Relaxed point defects in As2O5 (P41212)

Each is one defect in a periodic cell, named by the atoms that it adds and removes. Nearby atoms may have rearranged, and its site needn't be the most stable one. Unless it was free, the lattice is the bulk crystal's, which may come from another functional.

O in place of one As atom (As23O61, charge -7), loosely relaxed in r2SCAN:
84
Lattice="0 8.6094 4.6336 -8.6094 0 4.6336 8.6094 0 9.2672" pbc="T T T"
O -1.698 0.264 1.316
O -0.237 2.146 2.306
O 1.673 2.097 3.636
O -0.556 0.172 3.746
O -2.181 4.558 4.101
O -2.689 2.118 4.356
As 0.862 0.818 4.624
O -4.683 3.771 4.762
O -0.216 2.024 5.454
O -6.241 1.457 5.66
O 2.343 1.174 5.755
O -1.26 6.35 5.756
As -1.989 2.003 5.94
As -5.112 5.05 5.901
O -2.081 0.265 6.167
O 2.202 3.966 6.418
O 0.841 7.755 6.378
As -7.146 2.514 6.498
O -6.317 4.094 6.807
O 2.975 6.437 6.765
O -5.677 6.543 6.752
O -3.67 2.163 6.881
As 2.504 2.36 6.908
O -1.57 3.281 7.04
O -3.732 4.828 7.031
As -0.78 7.676 7.005
O 4.144 2.096 7.301
As 1.659 6.733 7.832
O -2.395 7.25 7.855
O -0.026 6.235 7.981
O -0.419 0.496 8.134
As -3.172 3.386 8.06
As 5.224 3.355 8.107
As -6.684 6.896 8.106
O 1.432 2.25 8.191
O -6.324 8.436 8.438
O 2.105 8.179 8.634
O -2.09 4.555 9.001
O 5.814 1.949 9.089
O 2.074 5.485 9.054
O -2.688 2.017 9.172
O -4.59 3.702 9.229
O -6.501 5.561 9.188
As -2.413 6.199 9.196
As 0.949 0.819 9.306
O 3.938 3.698 9.306
O 4.486 6.348 9.599
O -4.062 6.378 9.589
O -0.139 2.088 10.008
As -5.108 5.049 10.321
As 3.292 5.039 10.321
O 2.293 1.287 10.369
As 7.089 2.02 10.359
O -1.361 6.443 10.483
As -1.707 1.625 10.586
O 0.546 8.136 10.555
O 2.085 3.996 11.111
O 6.163 3.166 11.261
O 2.747 6.57 11.274
O -2.08 3.008 11.517
O -3.889 4.705 11.605
As -0.83 7.847 11.587
O 4.489 4.867 11.703
As 2.172 2.313 11.864
O 3.95 2.201 12.011
O -0.782 0.749 12.082
O 0.15 6.499 12.432
O -2.285 7.269 12.629
O 6.309 7.323 12.602
As 5.056 3.433 12.651
As 1.837 6.699 12.683
O 2.171 8.341 13.065
O -2.161 4.54 13.418
O -0.367 2.639 13.754
As 6.167 6.168 13.831
O 2.134 5.555 13.86
As -2.488 6.144 13.868
O 4.552 6.398 14.286
O 0.61 3.51 14.368
O 0.481 7.98 14.912
O -2.213 8.56 15.018
O -1.355 6.192 15.149
As -0.898 7.739 16.061
O 0.196 6.675 17.079

O in place of one As atom (As23O61, charge +2, atomic moments summing to 0.8 μB), loosely relaxed in r2SCAN:
84
Lattice="0 8.6094 4.6336 -8.6094 0 4.6336 8.6094 0 9.2672" pbc="T T T"
O -2.304 0.293 1.811
O -0.517 0.51 3.541
O 1.286 2.233 3.544
O -2.264 4.47 4.406
O -3.049 2.059 4.632
As 0.888 0.854 4.696
O -0.202 2.104 5.471
O -6.332 1.268 5.648
O -0.581 7.339 5.574
O 0.726 7.99 5.649
O 2.329 1.342 5.683
As -1.862 1.829 5.811
As -5.192 5.045 5.814
O -2.086 0.148 6.076
O -6.444 4.002 6.562
O 2.197 4.084 6.57
O -3.747 4.606 6.747
As -6.182 2.35 6.944
As 2.489 2.449 6.945
O 2.966 6.528 6.936
O -5.491 6.44 6.963
O -2.014 2.825 7.165
As -1.04 7.801 7.23
O -4.535 2.103 7.312
O 4.122 2.166 7.334
O 0.136 6.534 7.859
O -2.395 6.97 7.894
O -0.498 0.497 8.079
O 1.301 2.325 8.138
As -3.491 3.386 8.102
As 5.168 3.455 8.121
As -6.695 6.748 8.1
As 1.815 6.741 8.149
O -6.453 8.443 8.257
O 2.073 8.413 8.431
O -2.231 4.423 8.949
O -4.855 3.903 9.135
As 0.867 0.903 9.158
O 3.797 3.875 9.2
O -3.086 2.008 9.293
O 5.606 2.048 9.261
O -6.615 5.702 9.414
O 1.991 5.668 9.432
As -2.482 6.045 9.356
O 4.489 6.435 9.612
O -4.109 6.427 9.668
O 8.386 1.942 10.088
O -0.21 2.08 10.066
O 2.288 1.361 10.255
As -1.867 1.844 10.442
As -5.172 5.144 10.432
As 3.458 5.152 10.425
O 0.517 8.122 10.444
As 6.724 1.84 10.498
O -1.279 6.321 10.48
O -2.051 0.15 10.773
O 2.207 4.1 11.24
As 2.456 2.446 11.528
O -3.78 4.711 11.496
O 4.847 4.741 11.51
O 3.023 6.538 11.553
As -0.827 7.759 11.585
O 6.637 2.99 11.746
O -1.984 2.896 11.758
O 4.101 2.167 11.929
O 0.21 6.498 12.409
O -0.501 0.373 12.695
As 5.138 3.444 12.71
O -2.25 7.268 12.663
O 1.293 2.274 12.76
As 1.869 6.762 12.753
O 5.842 7.265 12.788
O 2.11 8.451 12.973
O -2.185 4.531 13.569
As 0.897 0.843 13.775
O 3.75 3.917 13.75
O 5.649 6.62 13.847
As -2.47 6.176 13.923
O 1.994 5.733 14.098
O 4.304 6.566 14.122
O 0.59 8.105 14.904
O -1.448 6.345 15.3
As -0.649 7.786 16.032
O 0.272 6.497 16.916

O in place of one As atom (As23O61, charge -2, atomic moments summing to 0.9 μB), loosely relaxed in r2SCAN:
84
Lattice="0 8.6094 4.6336 -8.6094 0 4.6336 8.6094 0 9.2672" pbc="T T T"
O -2.072 0.209 1.449
O -0.499 0.447 3.484
O 1.293 2.245 3.54
O -3.218 1.641 4.489
As -7.713 0.883 4.64
As 0.829 0.865 4.645
O -4.934 3.669 4.629
O -2.209 3.8 4.702
O -2.269 6.4 4.685
O -0.204 2.129 5.418
As -1.943 2.055 5.582
O -1.226 6.359 5.573
O -6.292 1.33 5.701
O 2.307 1.397 5.678
As -5.322 5.107 5.651
O 0.541 8.172 5.797
O -1.977 0.292 6.111
O 2.247 4.135 6.608
O -6.462 4.076 6.686
O -3.91 4.801 6.822
O -5.735 6.565 6.812
O 3.022 6.63 6.848
As -0.811 7.808 6.907
As -6.16 2.436 6.968
As 2.49 2.476 6.953
O -2.068 2.852 7.109
O 4.154 2.247 7.287
O -4.527 2.177 7.358
O 0.23 6.48 7.644
O -2.257 7.17 7.841
As -3.465 3.524 8.019
O -0.451 0.576 8.128
As 5.209 3.512 8.109
As -6.747 6.768 8.116
As 1.882 6.751 8.096
O 1.42 2.3 8.238
O -6.479 8.429 8.444
O 2.1 8.416 8.432
O -2.195 4.558 8.853
O 5.716 2.049 9.125
O -4.767 3.901 9.231
As -2.407 6.211 9.235
As 0.874 0.822 9.261
O -3.005 2.093 9.255
O 3.91 3.837 9.297
O 2.086 5.58 9.269
O -6.572 5.689 9.399
O -4.065 6.471 9.585
O 4.542 6.414 9.675
O -0.176 2.092 10.117
O 2.257 1.267 10.371
As -1.846 1.89 10.439
As 6.785 1.875 10.414
As -5.108 5.197 10.418
O 0.563 8.156 10.412
As 3.514 5.137 10.507
O -1.298 6.391 10.482
O -2.13 0.243 10.906
O 2.176 4.06 11.167
O 2.822 6.528 11.413
As 2.45 2.432 11.569
O -3.778 4.836 11.58
As -0.762 7.861 11.588
O 6.578 2.901 11.707
O -1.967 3.042 11.676
O 4.795 4.707 11.705
O 4.096 2.151 11.837
O 0.268 6.639 12.434
O -2.233 7.341 12.699
O -0.439 0.528 12.76
O 1.351 2.298 12.841
As 5.119 3.301 12.873
As 2.037 6.655 12.946
O 6.33 7.344 12.94
O 2.124 8.395 13.112
O -2.133 4.566 13.572
O 3.773 6.393 13.82
As -2.411 6.218 13.935
O 1.627 5.368 14.029
O -0.158 2.128 14.732
O 0.443 8.104 15.054
O -1.462 6.365 15.337
As -0.802 7.803 16.266
O 0.194 6.532 17.087

O in place of one As atom (As23O61, charge -4, atomic moments summing to 0.9 μB), loosely relaxed in r2SCAN:
84
Lattice="0 8.6094 4.6336 -8.6094 0 4.6336 8.6094 0 9.2672" pbc="T T T"
O -2.108 0.419 1.652
O -0.374 0.551 3.487
O 1.576 2.237 3.724
O -2.177 4.582 4.217
O -2.728 2.023 4.363
As 0.938 0.845 4.658
O -8.485 0.263 4.872
O -4.568 3.681 4.893
O -0.11 2.094 5.508
As -1.798 1.9 5.763
O 0.427 8.028 5.82
O -6.146 1.011 5.879
O 2.314 1.174 5.866
As -5.187 5.044 5.866
O -1.519 6.396 5.996
O -2.077 0.252 6.155
O 2.135 4.03 6.517
O -6.405 3.931 6.579
O 2.755 6.598 6.674
As -6.087 2.252 6.894
O -2.028 3.114 6.901
As 2.517 2.425 6.975
As -0.969 7.852 7.057
O -3.951 4.862 7.177
O -4.404 2.206 7.385
O 4.159 2.192 7.352
O 0.138 6.53 7.824
O -0.299 0.548 7.952
As 5.253 3.48 8.095
As 1.817 6.728 8.069
As -6.67 6.92 8.092
As -3.393 3.416 8.191
O -2.317 7.421 8.175
O 1.51 2.276 8.302
O -5.98 8.342 8.4
O 2.184 8.321 8.533
O -2.099 4.578 8.856
O -2.729 2.051 9.14
O 5.936 2.072 9.051
O -6.487 5.53 9.128
O 2.149 5.457 9.105
As 0.895 0.832 9.31
As -2.456 6.168 9.311
O 4.071 3.745 9.429
O -4.621 3.743 9.474
O 4.533 6.379 9.634
O -4.09 6.408 9.681
O -0.211 2.111 9.914
O 0.451 8.054 10.328
As 6.969 2.05 10.434
As -5.199 5.136 10.396
As 3.433 5.092 10.415
O 2.214 1.243 10.483
As -1.757 1.674 10.593
O -1.376 6.337 10.589
O 2.128 4.047 11.017
O 2.754 6.615 11.256
O -2.146 3.135 11.434
O 6.237 3.24 11.428
As -0.793 7.796 11.588
As 2.255 2.447 11.738
O -4.007 4.879 11.753
O 4.49 4.931 11.85
O -0.866 0.881 12.039
O 3.965 2.253 12.022
O 0.208 6.514 12.411
As 5.076 3.473 12.729
As 1.891 6.69 12.715
O -2.214 7.357 12.701
O 6.307 7.412 12.744
O 1.169 2.497 12.919
O 2.195 8.32 13.158
O -2.075 4.607 13.412
O 2.167 5.355 13.692
As -2.422 6.196 13.908
As 6.106 6.195 13.908
O 4.46 6.374 14.31
O 0.346 8.015 14.863
O -2.299 8.606 15.048
O -0.089 2.513 15.118
O -1.402 6.235 15.273
O 2.591 6.434 15.84
As -0.958 7.821 16.113
O 0.183 6.837 17.155

O in place of one As atom (As23O61, charge -6, atomic moments summing to 0.9 μB), loosely relaxed in r2SCAN:
84
Lattice="0 8.6094 4.6336 -8.6094 0 4.6336 8.6094 0 9.2672" pbc="T T T"
O -1.628 0.334 1.364
O 0.301 2.099 1.85
O -0.481 0.376 3.712
O 1.725 2.102 3.785
O -2.176 4.567 4.195
O -2.797 2.05 4.42
O -4.699 3.782 4.593
As 0.965 0.753 4.692
O -0.085 2.072 5.501
O -5.968 1.185 5.592
As -1.777 1.891 5.748
As -5.15 5.023 5.815
O 2.347 1.125 5.884
O -1.337 6.38 5.856
O -2.096 0.252 6.143
O 0.842 7.701 6.436
O 2.174 3.993 6.524
O -6.408 3.995 6.591
As -6.391 2.239 6.747
O -5.758 6.448 6.754
O 2.97 6.466 6.858
As 2.517 2.385 6.983
O -1.968 3.021 6.973
O -3.825 4.783 6.99
As -0.79 7.747 7.066
O -4.495 2.234 7.277
O 4.155 2.098 7.361
As 1.614 6.722 7.888
O -2.393 7.365 7.965
O -0.429 0.483 8.084
As -3.476 3.346 8.115
As 5.239 3.393 8.135
O -0.092 6.328 8.114
As -6.737 6.874 8.098
O 1.381 2.253 8.21
O -6.41 8.444 8.295
O 2.144 8.182 8.649
O -2.186 4.53 8.87
O 1.999 5.517 9.142
O -2.815 2.018 9.185
O 5.886 2.105 9.222
O 3.872 3.733 9.24
As -2.456 6.172 9.193
As 0.908 0.818 9.306
O -4.733 3.782 9.333
O -6.566 5.612 9.265
O -4.1 6.399 9.603
O 4.413 6.404 9.557
O -0.201 2.081 9.986
O 2.298 1.286 10.32
As 7.363 2.075 10.35
As 3.32 5.045 10.316
As -5.149 5.118 10.41
O -1.433 6.375 10.525
O 0.501 8.067 10.519
As -1.775 1.649 10.569
O 2.195 3.983 11.17
O 2.819 6.541 11.354
O -2.126 3.041 11.488
O 6.656 3.116 11.548
O 4.714 4.84 11.519
O -3.885 4.741 11.625
As -0.86 7.783 11.603
O 4.179 2.213 11.805
As 2.37 2.263 11.828
O -0.821 0.788 12.11
O 0.131 6.46 12.427
As 5.185 3.457 12.568
O -2.316 7.32 12.644
As 1.816 6.687 12.694
O 6.278 7.351 12.659
O 2.129 8.325 13.069
O -0.453 2.952 13.444
O -2.208 4.615 13.459
O 0.782 3.337 13.569
O 2.058 5.535 13.881
As -2.543 6.212 13.899
As 6.144 6.192 13.882
O 4.494 6.382 14.256
O 0.43 8.002 14.919
O -2.263 8.581 15.045
O -1.407 6.243 15.172
As -0.932 7.776 16.102
O 0.134 6.668 17.099

As in place of one O atom (As25O59, charge +1), loosely relaxed in r2SCAN:
84
Lattice="0 8.6094 4.6336 -8.6094 0 4.6336 8.6094 0 9.2672" pbc="T T T"
O -2.002 0.17 1.446
O -0.5 0.554 3.446
O 1.38 2.385 3.657
O -2.152 4.463 4.362
O -3.011 1.985 4.522
As 0.824 0.977 4.608
As -2.345 6.14 4.65
O -4.753 3.825 4.772
O -0.254 2.143 5.467
O 2.221 1.308 5.768
As -1.904 1.841 5.794
As -5.098 5.229 5.818
O -1.219 6.35 5.902
O 0.612 8.111 5.954
O -2.123 0.175 6.118
O 2.158 4.109 6.648
O -6.398 4.348 6.738
O -5.607 6.725 6.739
As -6.322 2.563 6.781
O 2.709 6.632 6.785
As 2.384 2.447 6.988
O -2.083 3.015 6.979
As -0.84 7.751 7.04
O -3.859 4.887 7.095
O -4.614 2.306 7.241
O 4.018 2.194 7.376
O 0.123 6.463 7.942
O -0.432 0.509 7.993
O -2.312 7.273 8.042
As -3.506 3.413 8.073
As 5.114 3.425 8.146
As -6.644 6.543 8.053
O 1.289 2.353 8.264
As 1.755 6.769 8.268
O 2.086 8.443 8.413
O -6.056 7.966 8.822
O -2.208 4.443 8.944
O -2.982 1.913 9.046
O 5.587 1.949 9.148
As 0.799 0.877 9.238
O -6.548 5.395 9.288
O 2.197 5.577 9.295
As -2.443 6.096 9.265
O -4.69 3.666 9.415
O 3.952 3.812 9.47
O 4.657 6.438 9.622
O -4.098 6.34 9.703
O -0.305 2.077 10.043
O 0.462 8.129 10.288
O 2.192 1.395 10.396
As -1.958 1.778 10.371
As 6.672 1.86 10.43
As -5.137 5.007 10.411
As 3.62 5.264 10.489
O -1.321 6.299 10.508
As -6.198 8.371 10.554
O -2.151 0.098 10.675
O 2.28 4.354 11.256
O 3.053 6.764 11.401
As 2.39 2.678 11.463
As -0.795 7.758 11.52
O -2.173 2.939 11.585
O 6.478 2.97 11.672
O -3.96 4.839 11.744
O 4.819 4.896 11.753
O 3.955 2.282 12.024
O 0.308 6.537 12.311
O 1.054 2.762 12.526
O -0.564 0.595 12.555
O -2.174 7.255 12.646
As 1.95 6.844 12.692
O 6.432 7.247 12.652
As 5.122 3.475 12.817
O 2.14 8.499 13.093
As 0.699 1.33 13.536
O -2.142 4.449 13.506
O 2.153 5.683 13.885
As -2.316 6.11 13.865
O 4.625 6.436 14.273
O -0.374 2.327 14.578
O 0.475 8.116 14.982
O -1.231 6.248 15.154
As -0.828 7.753 16.152
O 0.284 6.614 17.089

As in place of one O atom (As25O59, charge +3), loosely relaxed in r2SCAN:
84
Lattice="0 8.6094 4.6336 -8.6094 0 4.6336 8.6094 0 9.2672" pbc="T T T"
O -2.142 0.264 1.584
O -0.327 0.622 3.384
O 1.605 2.31 3.892
O -2.161 4.612 4.222
As 0.937 0.778 4.687
O -2.78 2.081 4.672
O -4.642 3.626 4.702
As -4.507 1.802 5.222
O -0.065 2.109 5.504
O 0.43 8.204 5.719
O 2.244 1.064 5.933
As -5.226 5.224 5.922
As -1.62 1.835 6.023
O -1.433 6.403 5.98
O -2.132 0.223 6.209
O 2.161 3.991 6.551
O -6.425 4.195 6.784
O 2.876 6.541 6.768
O -5.729 6.687 6.83
As -6.555 2.449 6.906
O -4.475 2.282 7.025
As 2.461 2.364 6.989
O -1.955 3.131 7.017
O -3.836 4.858 6.965
As -0.865 7.838 7.025
O 4.134 2.171 7.256
O 0.179 6.547 7.725
O -0.344 0.536 7.899
As -3.429 3.507 8.103
As 5.131 3.451 8.057
As -6.82 6.723 8.133
As 1.841 6.716 8.081
O -2.229 7.425 8.188
O 1.502 2.247 8.382
O 2.17 8.352 8.462
O -6.533 8.378 8.555
O -2.187 4.549 8.917
O -2.958 1.995 9.027
O 5.639 2.006 9.127
As 0.823 0.791 9.252
O 3.845 3.743 9.321
O -4.755 3.751 9.254
O -6.636 5.531 9.296
O 1.959 5.515 9.268
As -2.487 6.181 9.308
O 4.421 6.371 9.513
O -4.168 6.376 9.562
O -0.257 2.042 10.02
As 3.372 5.13 10.339
O 0.339 7.984 10.257
As -1.92 1.826 10.364
As 6.729 1.876 10.381
As -5.199 5.084 10.393
O 2.149 1.131 10.583
O -2.228 0.175 10.71
O -1.481 6.271 10.661
O 2.182 4.025 11.266
O 2.87 6.548 11.4
As 2.491 2.394 11.612
O -2.07 2.982 11.584
O 6.66 3.033 11.639
O -3.903 4.799 11.6
O 4.713 4.886 11.574
As -0.834 7.686 11.591
O 4.195 2.184 11.984
O 0.213 6.454 12.413
O -0.478 0.588 12.458
As 5.273 3.629 12.575
As 1.872 6.694 12.752
O -2.201 7.374 12.793
O 6.322 7.429 12.75
O 1.663 2.193 13.137
O 2.148 8.323 13.184
O -2.214 4.495 13.506
As 0.654 0.772 13.71
O 2.087 5.47 13.928
As -2.514 6.136 13.881
As 6.13 6.253 13.939
O 4.436 6.335 14.191
O -0.235 2.12 14.575
O 0.299 7.994 14.871
O -1.532 6.235 15.265
As -0.962 7.721 16.111
O 0.128 6.567 17.048

As in place of one O atom (As25O59, charge +5), loosely relaxed in r2SCAN:
84
Lattice="0 8.6094 4.6336 -8.6094 0 4.6336 8.6094 0 9.2672" pbc="T T T"
O -2.165 0.293 1.602
O 1.4 2.042 3.379
O -0.486 0.515 3.559
O -2.109 4.676 4.205
O -2.82 2.114 4.563
As 0.897 0.708 4.695
O -4.61 3.71 4.687
As -4.68 1.867 4.89
O -0.041 2.117 5.432
O 2.327 1.289 5.677
O 0.415 8.208 5.841
As -1.638 1.842 5.854
As -5.183 5.279 5.887
O -1.434 6.416 5.981
O -2.129 0.261 6.179
O 2.113 3.977 6.547
O -6.393 4.139 6.667
O 2.721 6.56 6.794
O -1.854 3.164 6.883
O -5.706 6.695 6.86
As 2.464 2.348 6.998
O -3.801 4.886 6.98
O -4.452 2.323 7.127
As -0.95 7.824 7.064
O 4.136 2.164 7.243
O 0.051 6.516 7.827
As -5.899 3.023 7.856
O -0.444 0.539 8.009
As -3.199 3.501 7.982
As 5.127 3.441 8.072
As -6.841 6.718 8.127
O -2.397 7.39 8.13
As 1.712 6.659 8.156
O 1.458 2.207 8.335
O 2.114 8.266 8.537
O -6.536 8.326 8.666
O -2.843 2.07 9.009
O -2.203 4.573 8.955
O 5.652 2.017 9.134
O -4.858 3.679 9.111
O -6.649 5.439 9.235
As 0.811 0.757 9.258
O 3.814 3.718 9.309
O 1.899 5.413 9.271
As -2.562 6.216 9.333
O 4.355 6.352 9.492
O -4.264 6.316 9.567
O -0.174 2.051 10.099
As 3.341 5.105 10.335
As -1.85 1.868 10.39
As 6.762 1.889 10.373
As -5.321 5.167 10.512
O 0.437 8.031 10.454
O 2.199 1.098 10.554
O -1.496 6.333 10.627
O -2.194 0.222 10.702
O 2.169 3.993 11.301
O 2.814 6.5 11.394
O -3.945 4.754 11.524
O 4.71 4.867 11.541
As 2.42 2.359 11.605
O -2.067 3.023 11.594
O 6.684 3.068 11.607
As -0.88 7.72 11.65
O 4.115 2.135 12.162
O -0.428 0.583 12.484
O 0.137 6.449 12.47
As 5.359 3.693 12.572
As 1.812 6.674 12.742
O 6.325 7.491 12.749
O -2.303 7.384 12.757
O 2.107 8.317 13.124
O 1.75 2.128 13.221
O -2.257 4.53 13.486
As 0.631 0.73 13.801
As -2.566 6.164 13.885
As 6.149 6.311 13.926
O 2.087 5.495 13.954
O 4.453 6.382 14.18
O -0.198 2.114 14.598
O 0.338 7.976 14.913
O -1.578 6.271 15.261
As -0.96 7.739 16.11
O 0.11 6.555 17.056

As in place of one O atom (As25O59, charge -1), loosely relaxed in r2SCAN:
84
Lattice="0 8.6094 4.6336 -8.6094 0 4.6336 8.6094 0 9.2672" pbc="T T T"
O -2.19 0.249 1.586
O -0.475 0.504 3.513
O 1.365 2.303 3.695
As -5.667 0.218 4.091
O -2.167 4.518 4.304
O -2.925 2.032 4.525
O -4.755 3.79 4.634
As 0.859 0.805 4.67
O -0.168 2.069 5.509
O 2.309 1.23 5.73
O -6.417 1.529 5.809
As -1.837 1.852 5.794
As -5.136 5.135 5.77
O 0.382 8.192 5.785
O -1.395 6.359 5.922
O -2.124 0.208 6.169
O 2.17 4.034 6.55
O -6.389 4.16 6.675
O 2.864 6.541 6.791
O -5.631 6.551 6.752
As 2.449 2.395 6.942
O -3.795 4.792 6.947
O -1.979 2.995 7.025
As -0.864 7.803 6.964
As -6.127 2.535 7.094
O -4.454 2.217 7.301
O 4.108 2.168 7.273
O 0.155 6.504 7.786
O 1.293 2.237 8.146
As -3.401 3.467 8.095
As 5.135 3.456 8.083
As 1.821 6.694 8.113
As -6.704 6.773 8.073
O -2.293 7.318 8.066
O -0.489 0.44 8.153
O 2.097 8.352 8.461
O -2.153 4.518 8.914
O -2.919 2.025 9.141
O 5.621 2.021 9.152
O 3.825 3.797 9.234
O -6.567 5.51 9.238
As 0.872 0.833 9.283
O -4.739 3.776 9.258
O 1.991 5.545 9.329
As -2.449 6.16 9.28
O -4.113 6.371 9.599
O 4.453 6.371 9.595
O -0.198 2.096 10.072
O 2.294 1.385 10.25
As -1.843 1.83 10.418
As -5.193 5.101 10.379
As 3.427 5.054 10.449
O 0.459 8.088 10.448
As 6.669 1.89 10.458
O -1.365 6.32 10.554
O -2.115 0.165 10.709
O 2.276 3.977 11.272
O 2.899 6.537 11.442
O -2.049 2.967 11.648
O -3.871 4.778 11.563
O 4.819 4.856 11.584
As -0.866 7.751 11.621
As 2.451 2.251 11.735
O 6.64 3.056 11.677
O 4.25 2.306 11.785
O 0.159 6.47 12.424
O 6.323 7.265 12.625
O -0.59 0.506 12.68
O 1.052 2.506 12.748
As 5.183 3.507 12.711
As 1.828 6.697 12.729
O -2.321 7.276 12.661
O 2.102 8.35 13.085
O -2.209 4.509 13.519
As 0.704 0.982 13.823
O 2.023 5.553 13.942
As -2.496 6.152 13.907
As 6.166 6.172 13.893
O 4.503 6.39 14.181
O -0.302 2.156 14.715
O -1.333 6.317 15.124
O 0.515 8.133 15.102
As -0.848 7.74 16.201
O 0.201 6.506 17.036

As in place of one O atom (As25O59, charge -3), loosely relaxed in r2SCAN:
84
Lattice="0 8.6094 4.6336 -8.6094 0 4.6336 8.6094 0 9.2672" pbc="T T T"
O -2.183 0.197 1.559
O -0.446 0.41 3.465
O 1.306 2.205 3.629
O -2.003 4.556 4.117
O -2.636 1.865 4.268
As -7.728 0.639 4.641
As 0.853 0.834 4.649
As -4.991 3.237 4.758
O -0.174 2.055 5.574
As -1.858 1.828 5.737
O 2.284 1.285 5.772
O 0.326 7.926 5.752
O -6.436 0.911 5.876
As -5.272 5.338 5.95
O -1.502 6.265 5.975
O -2.136 0.198 6.194
O 2.171 4.108 6.656
As -6.381 2.441 6.793
O -5.457 6.928 6.786
O -2.209 2.989 6.904
As 2.449 2.452 6.968
O 3.003 6.558 6.971
As -0.903 7.707 6.977
O -3.9 4.85 7.093
O -6.608 4.898 7.119
O 4.119 2.208 7.266
O -4.695 2.158 7.459
O 0.16 6.425 7.792
As -6.739 6.512 7.94
As -3.62 3.414 8.103
As 5.158 3.487 8.064
As 1.808 6.719 8.136
O -2.293 7.27 8.094
O -0.445 0.487 8.162
O 1.36 2.301 8.243
O -6.593 8.217 8.409
O 2.113 8.336 8.551
O -2.24 4.444 8.935
O -2.974 1.994 9.128
O 5.714 2.021 9.065
O 3.818 3.84 9.184
As -2.469 6.096 9.299
As 0.907 0.896 9.364
O -4.831 3.807 9.368
O 1.959 5.589 9.386
O -6.596 5.779 9.5
O 4.431 6.442 9.523
O -4.112 6.419 9.642
O -0.214 2.152 10.079
As 6.786 1.791 10.341
O 2.291 1.424 10.405
As -1.864 1.87 10.387
As 3.429 5.13 10.386
As -5.197 5.181 10.438
O 0.453 8.109 10.438
O -1.365 6.314 10.553
O -2.12 0.228 10.772
O 2.245 4.076 11.228
O 4.881 4.868 11.392
O 4.379 2.177 11.485
O 6.767 3.085 11.453
O 2.961 6.597 11.476
O -2.035 3.027 11.604
O -3.823 4.809 11.562
As -0.86 7.795 11.621
As 2.629 2.45 11.8
O 0.183 6.526 12.379
As 5.351 3.468 12.466
O 6.283 7.293 12.631
As 1.84 6.81 12.718
O -2.298 7.31 12.671
O -0.568 0.426 12.813
O 1.238 2.046 12.771
O 2.136 8.447 13.117
O -2.196 4.546 13.509
As 6.168 6.129 13.85
As -2.506 6.183 13.907
O 1.924 5.742 13.992
O 4.506 6.316 14.1
O -0.153 1.948 14.73
O -1.362 6.366 15.124
O 0.478 8.163 15.11
As -0.858 7.772 16.254
O 0.123 6.502 17.05

As in place of one O atom (As25O59, charge +2, atomic moments summing to 0.9 μB), loosely relaxed in r2SCAN:
84
Lattice="0 8.6094 4.6336 -8.6094 0 4.6336 8.6094 0 9.2672" pbc="T T T"
O -2.009 0.224 1.447
O -0.529 0.567 3.476
O 1.382 2.353 3.607
O -2.132 4.517 4.369
O -2.95 2.023 4.519
As 0.835 0.983 4.611
As -2.362 6.188 4.649
O -4.73 3.825 4.741
O -0.213 2.154 5.485
O 2.243 1.301 5.745
As -1.868 1.867 5.808
As -5.104 5.213 5.809
O -1.188 6.451 5.855
O 0.674 8.268 5.959
O -2.103 0.198 6.108
O 2.135 4.084 6.61
O -6.388 4.287 6.697
As -6.283 2.523 6.756
O 2.646 6.603 6.815
O -5.612 6.712 6.765
As 2.393 2.431 6.98
O -2.052 3.038 6.995
O -3.853 4.884 7.068
As -0.899 7.794 7.066
O -4.58 2.284 7.216
O 4.035 2.191 7.349
O 0.085 6.493 7.902
O -0.429 0.512 7.99
O -2.37 7.285 8.02
As -3.501 3.423 8.06
As 5.106 3.433 8.125
As -6.675 6.619 8.057
O 1.325 2.334 8.279
As 1.699 6.754 8.326
O 2.08 8.429 8.38
O -6.176 8.116 8.796
O -2.248 4.473 8.958
O -2.978 1.942 9.054
As 0.811 0.862 9.238
O 5.596 1.975 9.15
O -6.574 5.473 9.292
O 2.109 5.524 9.324
As -2.488 6.127 9.269
O -4.74 3.68 9.35
O 3.915 3.797 9.435
O 4.587 6.414 9.598
O -4.152 6.374 9.703
O -0.269 2.073 10.069
O 0.478 8.115 10.274
O 2.211 1.318 10.426
As -1.936 1.807 10.364
As -5.169 4.99 10.385
As 6.652 1.919 10.452
As 3.578 5.213 10.493
O -1.338 6.327 10.484
As -6.053 8.317 10.648
O -2.142 0.128 10.68
O 2.263 4.234 11.281
O 3.005 6.702 11.399
As 2.501 2.568 11.496
As -0.802 7.762 11.521
O -2.152 2.947 11.595
O 6.564 3.046 11.686
O -3.975 4.831 11.701
O 4.818 4.891 11.729
O 4.11 2.256 11.955
O 0.278 6.524 12.314
O -0.529 0.576 12.557
O -2.209 7.269 12.631
O 6.405 7.275 12.63
As 1.922 6.818 12.701
O 1.382 2.544 12.798
As 5.172 3.504 12.819
O 2.134 8.473 13.08
O -2.174 4.464 13.494
As 0.625 1.19 13.659
As -2.378 6.123 13.845
O 2.134 5.671 13.906
O 4.607 6.456 14.282
O -0.361 2.321 14.583
O 0.463 8.094 14.972
O -1.281 6.246 15.131
As -0.857 7.72 16.112
O 0.254 6.614 17.075
